Relaxed structures from a DFT study of an O vacancy in amorphous In-Ga-Zn oxide (In:Ga:Zn = 3:2:1)

They can include metastable forms and reference structures, such as a clean host or a free molecule. Learned potentials proposed many of the starting structures, and made any amorphous part.

A periodic cell (Ga24In36O101Zn12, charge +2), relaxed in r2SCAN:
173
Lattice="13.0751 0 0 0 13.0751 0 0 0 13.0751" pbc="T T T"
O 10.129 2.958 0.031
O 6.403 2.853 0.202
In 7.804 7.467 0.212
O 11.759 0.428 0.422
In 8.184 1.842 0.679
In 12.305 2.408 0.748
In 9.327 4.776 0.806
O 4.22 6.079 0.83
O 6.048 8.745 0.816
O 1.219 1.265 0.879
Zn 12.593 7.327 0.855
O 7.33 5.617 1.003
O 1.024 11.64 0.999
Zn 2.272 3.005 1.092
O 0.533 4.019 1.095
O 10.753 11.102 1.087
In 5.677 4.459 1.337
O 3.227 9.077 1.272
In 6.314 11.846 1.446
Ga 4.603 7.787 1.457
Ga 9.618 9.599 1.639
In 12.627 10.157 1.572
O 3.617 13.054 1.584
O 11.173 8.362 1.779
O 6.639 0.706 2.156
O 9.475 1.088 2.161
O 3.947 3.194 2.182
O 8.537 8.058 2.248
Ga 1.781 13.025 2.217
O 8.461 3.447 2.288
O 7.915 10.844 2.263
Zn 4.759 1.335 2.389
O 10.772 5.114 2.375
O 0.497 6.74 2.444
In 10.896 12.723 2.408
Ga 3.277 10.247 2.767
O 12.112 2.6 2.932
In 12.837 4.798 2.868
O 5.125 10.717 2.94
In 6.868 9.075 2.999
O 12.828 12.892 3.128
Zn 10.196 3.097 3.173
In 10.182 6.995 3.196
O 5.391 7.611 3.171
O 5.669 4.734 3.531
O 2.301 11.639 3.498
O 1.772 1.337 3.643
O 12.973 9.87 3.565
O 10.017 9.966 3.581
In 8.133 0.875 3.742
Zn 7.666 4.438 3.759
O 1.835 4.61 3.761
In 2.011 6.915 3.772
Ga 3.724 4.185 3.872
O 2.877 8.861 3.909
Ga 13 1.451 4.162
Zn 8.621 11.138 4.194
O 8.735 5.936 4.274
O 9.876 12.69 4.313
O 4.722 0.646 4.445
Ga 5.499 6.384 4.553
Ga 11.447 9.429 4.557
In 0.51 11.517 4.68
O 7.429 2.55 4.769
O 3.714 5.926 4.839
In 5.46 11.672 4.795
Ga 3.036 1.266 4.935
O 11.288 7.659 4.918
O 7.183 9.883 4.935
O 12.267 5.01 5.047
O 10.245 2.546 5.053
O 7.263 12.602 5.122
O 3.782 2.972 5.297
Zn 1.149 4.221 5.517
O 12.726 0.134 5.702
O 0.095 2.621 5.663
O 1.442 7.481 5.724
Ga 2.632 9.078 5.702
In 5.65 2.129 5.923
O 11.861 10.63 5.949
Ga 11.418 3.618 6.022
O 6.581 6.395 5.993
O 4.176 10.865 6.132
Ga 8.632 2.728 6.248
In 10.726 12.617 6.234
In 8.764 6.413 6.288
O 1.545 10.461 6.314
In 12.539 6.672 6.378
O 2.405 0.625 6.52
O 9.348 4.364 6.626
O 3.94 8.211 6.62
Ga 8.065 9.78 6.599
O 9.092 8.364 6.897
Zn 0.573 1.266 7.041
O 9.201 11.26 6.998
O 9.064 1.077 7.053
In 2.95 6.385 7.086
O 6.845 3.347 7.197
O 1.154 5.171 7.187
In 2.818 11.92 7.354
In 7.514 12.578 7.355
O 5.911 0.804 7.537
Zn 6.306 5.248 7.576
O 10.697 6.326 7.596
O 6.751 10.57 7.632
In 13.022 10.083 7.678
In 4.981 9.572 7.773
O 11.628 3.61 7.859
O 4.424 5.181 7.954
O 12.876 8.001 7.998
O 11.144 12.942 8.32
O 7.864 5.989 8.629
In 10.576 8.13 8.574
In 9.791 4.589 8.67
In 0.453 3.901 8.786
O 1.019 11.707 8.768
O 0.534 1.762 8.854
O 3.591 10.758 8.899
Ga 9.777 1.093 8.991
In 6.759 2.201 9.026
O 2.635 7.32 8.99
O 5.629 7.988 9.029
O 11.411 10.051 8.963
Zn 9.942 11.322 8.97
O 8.855 2.682 9.279
O 8.504 12.751 9.372
O 2.483 3.502 9.521
Ga 4.072 4.389 9.57
Ga 7.349 7.469 9.627
O 8.84 8.601 9.678
In 12.733 0.135 9.809
In 0.751 7.276 9.91
Ga 4.145 7.452 10.02
Ga 2.123 10.793 10.03
O 5.49 3.404 10.105
O 0.354 5.3 10.327
O 0.989 9.355 10.4
O 10.564 4.715 10.549
O 6.311 0.876 10.63
O 10.84 1.067 10.632
O 11.588 7.717 10.558
O 4.257 5.793 10.846
O 7.158 10.78 10.952
O 10.028 10.834 10.996
Ga 7.442 12.608 10.979
In 1.957 2.315 11.115
In 12.012 9.774 11.114
Zn 10.885 2.941 11.246
Ga 8.613 9.634 11.219
O 1.259 0.38 11.271
O 6.986 7.993 11.391
O 3.978 8.662 11.405
Ga 10.947 6.237 11.499
O 12.397 11.815 11.504
Zn 5.439 2.276 11.709
O 12.924 2.981 11.754
O 2.625 11.07 11.76
In 5.665 9.678 11.954
O 3.675 1.62 12.094
O 1.796 6.997 12.101
Ga 0.475 4.74 12.207
In 10.411 12.544 12.182
O 2.348 4.173 12.404
Ga 3.184 5.832 12.352
O 8.411 0.06 12.522
In 2.123 9.074 12.469
O 9.488 6.38 12.589
In 3.55 12.723 12.589
O 12.208 5.86 12.78
O 5.346 11.621 12.769
Ga 0.379 12.835 12.803
O 0.023 9.072 12.951
O 8.886 9.271 12.985

A periodic cell (Ga24In36O101Zn12, charge +2), relaxed in HSE06:
173
Lattice="13.0751 0 0 0 13.0751 0 0 0 13.0751" pbc="T T T"
O 10.123 2.97 0.039
O 6.406 2.841 0.218
In 7.817 7.457 0.202
O 11.751 0.44 0.405
In 8.195 1.851 0.681
In 12.312 2.409 0.75
In 9.338 4.783 0.821
O 4.239 6.076 0.827
O 6.059 8.729 0.817
O 1.215 1.282 0.878
Zn 12.607 7.337 0.87
O 7.338 5.606 0.971
O 1.002 11.664 0.985
Zn 2.247 3.035 1.141
O 0.51 4.027 1.107
O 10.751 11.105 1.124
In 5.693 4.461 1.333
O 3.233 9.069 1.278
Ga 4.613 7.785 1.458
In 6.284 11.822 1.482
Ga 9.63 9.58 1.643
In 12.622 10.179 1.558
O 3.606 13.06 1.572
O 11.181 8.363 1.792
O 6.633 0.678 2.159
O 9.452 1.089 2.173
O 3.952 3.197 2.188
O 8.54 8.036 2.236
Ga 1.776 13.021 2.201
O 8.473 3.462 2.293
O 7.891 10.824 2.265
Zn 4.758 1.326 2.386
O 10.776 5.14 2.384
In 10.888 12.745 2.396
O 0.516 6.727 2.454
Ga 3.27 10.224 2.783
O 12.107 2.6 2.926
In 12.83 4.808 2.875
In 6.891 9.052 3.002
O 5.105 10.714 2.962
O 12.812 12.903 3.115
Zn 10.197 3.097 3.183
In 10.181 7.007 3.216
O 5.399 7.618 3.172
O 5.682 4.737 3.514
O 12.945 9.906 3.546
O 2.277 11.62 3.473
O 1.777 1.313 3.648
O 9.98 9.91 3.598
In 8.113 0.857 3.742
Zn 7.677 4.45 3.764
O 1.84 4.595 3.761
In 2.012 6.89 3.789
Ga 3.732 4.177 3.872
O 2.856 8.841 3.918
Ga 13.005 1.449 4.146
Zn 8.617 11.128 4.183
O 8.744 5.95 4.296
O 9.873 12.682 4.3
O 4.728 0.626 4.455
Ga 5.496 6.378 4.54
Ga 11.444 9.433 4.546
In 0.502 11.525 4.664
O 7.44 2.528 4.778
O 3.717 5.918 4.814
In 5.46 11.652 4.809
Ga 3.047 1.251 4.933
O 11.314 7.665 4.912
O 7.179 9.866 4.93
O 10.248 2.585 5.071
O 12.289 5.018 5.057
O 7.257 12.581 5.113
O 3.807 2.951 5.283
Zn 1.158 4.225 5.522
O 0.1 2.617 5.644
O 12.715 0.129 5.681
O 1.441 7.454 5.73
Ga 2.603 9.055 5.707
In 5.662 2.111 5.921
O 11.861 10.63 5.94
Ga 11.456 3.612 6.019
O 6.568 6.38 5.981
O 4.175 10.871 6.143
In 10.722 12.605 6.22
Ga 8.638 2.732 6.256
In 8.738 6.412 6.306
O 1.529 10.454 6.298
In 12.525 6.678 6.387
O 2.41 0.603 6.51
Ga 8.054 9.774 6.591
O 9.302 4.378 6.656
O 3.908 8.222 6.651
O 9.063 8.354 6.917
O 9.069 1.07 7.038
Zn 0.584 1.258 7.013
O 9.193 11.254 6.979
In 2.942 6.395 7.123
O 6.82 3.339 7.191
O 1.179 5.158 7.197
In 2.798 11.9 7.342
In 7.523 12.571 7.346
O 5.944 0.805 7.531
Zn 6.295 5.243 7.574
O 10.693 6.343 7.601
O 6.739 10.57 7.611
In 13.006 10.08 7.665
O 11.645 3.653 7.847
In 4.968 9.584 7.781
O 4.41 5.191 7.972
O 12.884 8.005 7.993
O 11.145 12.939 8.303
O 7.845 6.008 8.635
In 10.558 8.129 8.586
In 9.803 4.592 8.664
O 0.51 1.775 8.815
In 0.471 3.901 8.79
O 1.005 11.693 8.759
O 3.574 10.765 8.89
Ga 9.776 1.088 8.97
In 6.761 2.21 9.016
O 2.63 7.32 9.017
O 5.616 8.017 9.049
O 11.406 10.035 8.954
Zn 9.954 11.322 8.957
O 8.857 2.678 9.246
O 8.518 12.74 9.359
O 2.482 3.493 9.558
Ga 4.071 4.386 9.582
Ga 7.339 7.485 9.629
O 8.836 8.61 9.694
In 12.736 0.156 9.787
In 0.745 7.282 9.91
Ga 4.14 7.462 10.041
Ga 2.113 10.792 10.025
O 5.491 3.398 10.1
O 0.367 5.306 10.321
O 0.988 9.353 10.407
O 10.56 4.726 10.54
O 6.343 0.881 10.614
O 10.848 1.079 10.602
O 11.585 7.726 10.558
O 4.249 5.796 10.853
O 7.176 10.794 10.993
O 10.048 10.836 11.005
Ga 7.471 12.619 10.97
In 12.026 9.782 11.105
In 1.974 2.32 11.156
Ga 8.632 9.647 11.232
O 1.219 0.42 11.258
Zn 10.88 2.95 11.253
O 6.986 7.989 11.398
O 3.988 8.693 11.408
Ga 10.951 6.241 11.499
O 12.395 11.825 11.483
Zn 5.458 2.263 11.704
O 12.919 2.994 11.769
O 2.597 11.09 11.755
In 5.69 9.667 11.969
O 3.695 1.57 12.05
O 1.822 7.015 12.106
In 10.426 12.574 12.142
Ga 0.471 4.743 12.2
O 2.337 4.179 12.427
Ga 3.186 5.832 12.363
O 8.451 0.105 12.491
In 2.134 9.081 12.471
O 9.502 6.368 12.598
In 3.574 12.699 12.592
O 12.23 5.887 12.764
O 5.339 11.586 12.804
Ga 0.37 12.848 12.785
O 0.036 9.09 12.957
O 8.902 9.255 12.988

A periodic cell (Ga24In36O101Zn12, charge +2), relaxed in r2SCAN:
173
Lattice="13.0751 0 0 0 13.0751 0 0 0 13.0751" pbc="T T T"
O 6.903 5.463 0.202
In 7.846 7.396 0.366
O 10.466 0.976 0.745
O 6.075 2.563 0.703
Zn 12.58 7.431 0.656
O 0.715 0.54 0.791
In 8.161 1.853 0.779
Zn 2.481 2.925 0.761
O 1.395 11.132 0.797
In 12.373 2.076 0.879
O 4.001 6.093 0.965
O 6.05 8.587 0.961
O 10.78 11.217 1.044
O 3.239 9.004 1.33
In 6.78 11.852 1.258
O 3.579 0.233 1.423
In 5.508 4.537 1.362
O 0.772 3.274 1.619
Ga 4.555 7.702 1.638
Ga 9.699 9.571 1.666
In 12.659 10.292 1.68
O 11.194 8.31 1.813
O 0.69 6.796 2.062
Ga 1.832 12.805 2.07
O 6.948 0.581 2.246
Zn 4.955 1.449 2.159
O 3.918 3.29 2.213
O 8.074 10.641 2.233
O 8.594 7.908 2.319
O 11.193 4.881 2.49
In 10.937 12.824 2.468
O 8.647 2.701 2.725
In 0.18 4.881 2.716
Ga 3.461 10.244 2.707
O 5.286 10.7 2.91
O 12.855 12.147 2.941
O 11.714 1.808 3.018
In 10.329 6.737 3.024
In 6.875 9.006 3.047
O 5.428 7.515 3.309
Zn 10.372 3.399 3.406
O 2.465 11.62 3.425
O 1.637 1.114 3.465
O 5.82 4.736 3.491
O 10.287 10.19 3.49
O 0.118 9.494 3.618
In 1.434 7.709 3.669
O 1.998 4.946 3.77
Zn 7.693 4.168 3.853
Ga 3.739 4.285 3.882
O 3.054 8.976 3.993
In 8.071 1.037 4.051
Zn 8.658 11.109 4.128
Ga 13.035 1.366 4.191
O 8.983 5.562 4.163
O 9.769 12.853 4.158
O 4.759 0.777 4.251
Ga 11.496 9.34 4.534
Ga 2.992 1.218 4.668
Ga 5.628 6.308 4.714
In 0.663 11.384 4.717
In 5.293 11.821 4.662
O 11.253 7.566 4.869
O 7.552 9.65 4.907
O 12.549 5.059 5.042
O 7.227 12.401 5.01
O 7.361 2.667 5.181
O 3.573 2.919 5.222
O 4.032 5.622 5.247
O 10.244 2.969 5.39
Zn 1.433 4.303 5.467
O 12.644 0.113 5.58
O 0.34 2.606 5.565
O 1.479 7.612 5.716
Ga 2.842 9.248 5.803
O 11.883 10.598 5.901
In 5.449 2.188 5.974
Ga 11.834 3.62 5.977
O 6.784 6.379 6.089
In 8.928 6.4 6.057
O 4.23 10.889 6.143
O 2.375 0.365 6.173
In 10.655 12.575 6.174
In 12.7 6.692 6.389
O 1.576 10.462 6.358
O 8.909 0.835 6.624
Ga 8.122 9.665 6.64
Ga 8.727 2.739 6.656
O 4.057 8.226 6.685
Zn 0.754 1.115 6.946
O 9.117 8.238 7.013
O 8.53 4.591 7.115
In 3.207 6.36 7.13
O 9.224 11.188 7.067
O 5.526 0.351 7.208
O 1.395 5.217 7.153
In 7.439 12.502 7.223
O 10.751 6.269 7.475
In 3.553 12.439 7.543
O 6.81 10.492 7.647
O 6.273 2.946 7.697
In 13.067 10.1 7.681
O 11.914 3.767 7.782
Zn 6.596 4.99 7.79
In 5.012 9.584 7.884
O 12.855 7.991 8.049
O 4.713 5.38 8.251
O 10.947 12.934 8.348
O 9.28 2.627 8.535
In 10.123 4.562 8.559
In 10.583 8.055 8.607
O 0.645 1.791 8.709
In 0.718 3.973 8.703
O 0.796 11.802 8.807
O 3.585 10.803 8.869
Zn 9.935 11.212 8.933
O 2.601 7.31 9.03
O 11.42 9.994 8.98
O 3.652 0.778 9.113
Ga 9.598 0.977 9.133
In 5.583 1.61 9.151
O 5.559 8.116 9.285
O 7.972 0.028 9.383
O 2.629 3.691 9.583
O 7.485 5.689 9.658
O 8.788 8.532 9.723
In 12.554 0.228 9.76
Ga 4.232 4.578 9.809
Ga 7.224 7.485 9.863
Ga 2.07 10.937 9.885
In 0.737 7.338 9.999
O 0.187 5.277 10.24
Ga 3.999 7.579 10.173
In 2.34 1.797 10.322
O 5.481 3.35 10.423
O 1 9.51 10.469
O 10.259 4.694 10.586
O 11.566 7.684 10.58
O 10.595 0.976 10.734
O 9.88 10.927 10.912
O 7.057 10.743 11.026
O 5.723 0.564 11.111
O 4.155 5.954 11.098
In 11.95 9.819 11.104
Ga 7.234 12.565 11.072
O 0.826 0.792 11.212
Ga 8.546 9.6 11.273
O 3.803 8.962 11.417
Zn 10.479 2.864 11.47
In 8.002 4.816 11.537
Ga 10.854 6.221 11.537
O 7.013 8.117 11.588
O 2.457 11.68 11.563
O 12.313 11.857 11.623
Ga 0.224 4.606 12.004
Zn 5.313 2.416 12.052
O 12.261 3.081 12.145
O 1.686 7.269 12.057
In 5.612 9.588 12.123
O 3.392 1.876 12.238
O 8.659 2.944 12.161
O 9.238 6.351 12.319
In 10.3 12.489 12.338
Ga 0.848 12.429 12.434
In 3.973 12.905 12.45
O 1.984 4.409 12.541
Ga 2.905 5.983 12.511
In 2.005 9.337 12.584
O 8.114 12.898 12.721
O 12.162 5.849 12.766
O 12.897 9.194 12.939
O 9.011 9.22 13.011
O 5.266 11.416 13.062

A periodic cell (Ga24In36O101Zn12, charge +2), relaxed in HSE06:
173
Lattice="13.0751 0 0 0 13.0751 0 0 0 13.0751" pbc="T T T"
O 5.316 11.454 0.005
O 6.918 5.461 0.221
In 7.821 7.403 0.379
O 10.503 0.972 0.729
O 6.092 2.576 0.702
Zn 12.503 7.427 0.68
O 1.398 11.106 0.713
O 0.736 0.515 0.783
In 8.176 1.911 0.767
In 12.403 2.049 0.845
Zn 2.501 2.944 0.766
O 4.006 6.079 0.967
O 6.013 8.577 0.965
O 10.765 11.231 1.051
In 6.941 11.894 1.121
O 3.584 0.244 1.412
In 5.519 4.542 1.375
O 3.196 8.971 1.373
O 0.772 3.248 1.604
In 12.659 10.363 1.619
Ga 4.532 7.69 1.653
Ga 9.676 9.554 1.691
O 11.132 8.268 1.839
O 0.673 6.753 2.026
Ga 1.86 12.825 2.067
O 7.008 0.58 2.189
Zn 4.97 1.435 2.155
O 3.943 3.288 2.208
O 8.044 10.65 2.236
O 8.541 7.903 2.337
O 11.207 4.894 2.546
In 10.938 12.843 2.463
O 8.663 2.714 2.716
In 0.188 4.851 2.691
Ga 3.443 10.199 2.764
O 12.84 12.156 2.919
O 11.743 1.806 3.007
In 6.833 9.02 3.041
O 5.242 10.625 2.979
In 10.292 6.729 3.054
O 5.41 7.504 3.316
Zn 10.404 3.37 3.41
O 2.411 11.587 3.383
O 1.668 1.096 3.487
O 5.835 4.722 3.495
O 0.066 9.524 3.544
O 10.239 10.19 3.489
In 1.332 7.763 3.584
O 1.982 4.84 3.755
Ga 3.732 4.244 3.897
Zn 7.705 4.164 3.873
In 8.075 1.036 3.993
O 2.972 8.935 4.021
Zn 8.635 11.126 4.126
O 4.794 0.722 4.244
Ga 13.059 1.371 4.188
O 8.968 5.577 4.2
O 9.776 12.879 4.154
Ga 11.473 9.355 4.498
Ga 3.038 1.186 4.678
Ga 5.604 6.284 4.704
In 0.651 11.382 4.689
In 5.352 11.773 4.676
O 11.233 7.594 4.862
O 7.495 9.687 4.903
O 7.255 12.448 5.023
O 12.537 5.078 5.099
O 7.413 2.621 5.19
O 3.667 2.87 5.212
O 4.006 5.606 5.245
O 10.264 2.963 5.406
Zn 1.392 4.373 5.479
O 12.664 0.104 5.558
O 0.337 2.613 5.562
O 1.335 7.599 5.623
Ga 2.633 9.063 5.824
O 11.877 10.605 5.866
In 5.507 2.146 5.97
Ga 11.846 3.617 6
O 6.745 6.351 6.093
In 8.872 6.395 6.088
O 2.419 0.373 6.195
O 4.296 10.957 6.196
In 10.673 12.558 6.165
O 1.535 10.433 6.33
In 12.615 6.728 6.393
Ga 8.107 9.666 6.624
O 8.975 0.82 6.746
Ga 8.766 2.728 6.665
O 3.945 8.213 6.718
Zn 0.79 1.126 6.929
O 9.071 8.226 7.019
O 9.232 11.171 7.031
O 8.549 4.583 7.129
O 1.45 5.215 7.183
In 3.267 6.293 7.193
In 7.466 12.48 7.232
O 5.591 0.377 7.265
O 10.725 6.301 7.506
O 6.807 10.475 7.649
In 3.614 12.455 7.553
O 6.276 2.955 7.686
In 13.023 10.131 7.669
O 11.935 3.802 7.797
Zn 6.609 4.966 7.83
In 4.975 9.598 7.828
O 12.855 8.021 8.041
O 4.731 5.356 8.304
O 11.018 12.907 8.318
O 9.305 2.643 8.553
In 10.143 4.572 8.56
In 10.544 8.08 8.619
O 0.657 1.802 8.695
In 0.742 3.981 8.712
O 0.776 11.773 8.824
O 3.58 10.81 8.865
Ga 9.659 0.963 9.037
O 11.385 9.999 8.968
Zn 9.899 11.24 8.955
O 3.646 0.81 9.092
In 5.538 1.671 9.139
O 2.597 7.292 9.061
O 5.525 8.146 9.272
O 8.157 12.925 9.363
O 2.628 3.687 9.629
In 12.578 0.237 9.743
O 7.461 5.717 9.687
O 8.765 8.536 9.744
Ga 4.218 4.593 9.866
Ga 7.183 7.513 9.872
Ga 2.078 10.936 9.886
In 0.728 7.345 9.99
O 0.2 5.286 10.236
Ga 3.984 7.617 10.198
In 2.342 1.785 10.327
O 5.477 3.367 10.437
O 1.012 9.518 10.508
O 10.246 4.72 10.578
O 11.561 7.697 10.563
O 10.621 0.976 10.685
O 5.8 0.579 11.034
O 9.917 10.888 10.961
Ga 7.29 12.563 11.014
O 4.147 5.985 11.118
In 11.957 9.829 11.09
O 7.076 10.75 11.083
O 0.8 0.839 11.213
Ga 8.55 9.592 11.299
Zn 10.481 2.859 11.432
In 8.016 4.853 11.546
Ga 10.841 6.241 11.524
O 3.795 8.993 11.452
O 2.485 11.781 11.506
O 6.982 8.129 11.6
O 12.335 11.861 11.613
Zn 5.349 2.391 12.042
Ga 0.214 4.619 11.998
O 1.688 7.267 12.05
O 3.429 1.853 12.216
O 8.672 2.986 12.167
O 12.245 3.103 12.157
In 5.606 9.605 12.154
O 9.228 6.394 12.31
In 10.345 12.503 12.312
Ga 0.877 12.443 12.399
Ga 2.897 5.987 12.524
In 3.999 12.901 12.457
O 1.97 4.42 12.553
In 1.974 9.299 12.606
O 12.144 5.859 12.744
O 8.166 12.933 12.668
O 12.846 9.18 12.947
O 8.953 9.232 13.052

A periodic cell (Ga24In36O101Zn12, charge +2), relaxed in r2SCAN:
173
Lattice="13.0751 0 0 0 13.0751 0 0 0 13.0751" pbc="T T T"
O 9.975 2.945 0.011
O 8.622 9.43 0.029
O 6.448 2.953 0.165
In 9.873 4.954 0.405
Zn 0.074 7.268 0.425
O 11.471 0.33 0.531
In 7.913 7.447 0.498
In 12.321 2.108 0.643
O 1.131 0.959 0.697
In 8.218 2.021 0.723
Zn 2.468 2.659 0.689
O 10.012 6.935 0.833
O 1.323 11.348 0.82
O 4.245 6.06 0.887
O 7.659 5.426 0.965
O 6.037 8.559 0.975
O 10.68 10.996 1.036
In 7.11 12.233 1.058
O 0.478 3.672 1.154
In 5.756 4.534 1.326
O 3.195 9.036 1.342
O 3.561 0.014 1.47
Ga 4.524 7.719 1.643
In 12.641 10.493 1.581
Ga 9.349 9.871 1.738
O 8.934 0.344 1.835
O 6.487 0.853 2.102
O 3.931 3.19 2.073
Ga 1.77 12.884 2.085
Zn 4.669 1.334 2.329
O 0.383 6.777 2.254
O 10.93 4.827 2.396
O 7.856 10.873 2.37
O 8.552 8.259 2.521
In 10.834 12.867 2.462
O 8.518 2.959 2.65
Ga 3.353 10.294 2.73
In 13.005 4.825 2.814
O 11.756 1.919 2.9
O 12.81 12.274 2.889
In 10.03 6.735 3.029
O 5.125 10.645 3.025
In 6.697 9.159 3.087
O 5.355 7.553 3.323
Zn 10.315 3.252 3.361
O 2.329 11.642 3.442
O 1.592 1.204 3.477
O 5.684 4.697 3.472
O 13.003 9.557 3.479
O 10.171 10.246 3.505
In 8.01 1.056 3.646
O 1.745 4.398 3.71
In 1.208 7.842 3.738
Ga 3.597 4.163 3.767
Zn 7.603 4.279 3.796
O 2.894 9 3.994
Ga 12.959 1.406 4.183
Zn 8.625 11.289 4.234
O 4.644 0.644 4.338
O 8.814 5.668 4.303
O 9.818 12.947 4.35
Ga 11.374 9.373 4.519
Ga 5.425 6.256 4.646
Ga 2.906 1.179 4.738
O 11.235 7.569 4.655
In 0.586 11.407 4.662
In 5.466 11.765 4.705
O 7.324 2.578 4.995
O 12.278 4.961 5.022
O 3.729 5.677 4.995
O 7.245 9.978 4.957
O 7.259 12.699 5.06
O 3.586 2.874 5.173
O 10.227 2.765 5.263
O 12.678 0.086 5.526
Zn 1.268 4.269 5.522
O 0.158 2.583 5.659
O 1.268 7.351 5.69
Ga 3.014 9.499 5.747
In 5.458 2.093 5.841
O 11.844 10.587 5.858
Ga 11.638 3.563 6.1
O 6.562 6.241 6.054
O 4.241 10.929 6.145
O 2.287 0.326 6.214
O 1.506 10.395 6.25
In 10.736 12.548 6.182
Ga 8.655 2.732 6.312
In 8.686 6.356 6.263
In 12.461 6.6 6.36
O 3.999 8.262 6.632
Ga 8.047 9.773 6.61
O 9.074 8.339 6.836
In 2.935 6.436 6.941
Zn 0.69 1.11 6.97
O 8.591 4.367 7.027
O 9.178 11.277 6.957
O 5.518 0.334 7.226
O 8.866 1.158 7.214
O 1.117 5.169 7.202
In 7.469 12.589 7.276
O 6.127 3.025 7.541
O 10.556 6.296 7.597
In 13.033 10.148 7.622
In 3.518 12.44 7.557
Zn 6.287 5.022 7.675
O 6.774 10.558 7.688
O 11.507 3.762 7.901
O 12.745 8.047 7.908
In 5.024 9.549 7.908
O 4.384 5.384 8.077
O 11.03 12.994 8.231
In 10.51 8.177 8.53
O 0.507 1.802 8.704
In 0.346 3.939 8.773
O 0.841 11.753 8.774
In 9.563 4.693 8.863
O 7.676 5.904 8.888
O 11.372 10.095 8.907
O 3.588 10.783 8.858
O 3.513 0.836 9.016
Ga 9.639 1.089 9.029
In 5.427 1.686 8.986
O 2.633 7.431 8.955
Zn 9.894 11.358 8.976
O 5.608 8.092 9.281
O 8.33 12.743 9.341
O 2.26 3.817 9.633
In 12.587 0.177 9.739
O 9.323 2.774 9.658
Ga 3.903 4.634 9.653
In 0.743 7.461 9.705
O 8.811 8.519 9.733
Ga 7.287 7.399 9.815
Ga 2.089 10.945 9.902
Ga 4.034 7.617 10.135
O 5.01 3.302 10.223
O 0.025 5.521 10.164
In 2.366 1.907 10.331
O 11.68 7.822 10.511
O 1.066 9.458 10.488
O 10.722 0.787 10.661
O 5.861 0.602 10.805
O 7.077 10.651 10.896
Ga 7.265 12.495 10.886
O 10.068 5.104 10.954
O 4.109 5.968 10.975
O 9.998 10.768 10.997
O 0.993 0.658 11.09
Ga 11.565 6.079 11.079
In 12.017 9.821 11.11
Zn 10.587 2.824 11.163
Ga 8.577 9.577 11.257
O 3.919 8.904 11.479
O 7.095 7.874 11.606
O 2.519 11.507 11.638
O 12.465 11.778 11.585
O 12.485 3.031 11.722
Zn 5.358 2.383 11.848
O 3.521 1.71 12.186
In 5.762 9.554 12.166
In 10.352 12.432 12.237
Ga 0.424 4.392 12.413
O 1.758 7.221 12.354
O 8.219 13.026 12.418
O 2.258 4.286 12.471
Ga 3.057 5.929 12.508
Ga 0.873 12.56 12.477
In 4.01 12.783 12.512
In 2.094 9.385 12.551
O 12.232 5.72 12.772
O 5.542 11.505 12.978
O 12.955 9.145 13.055
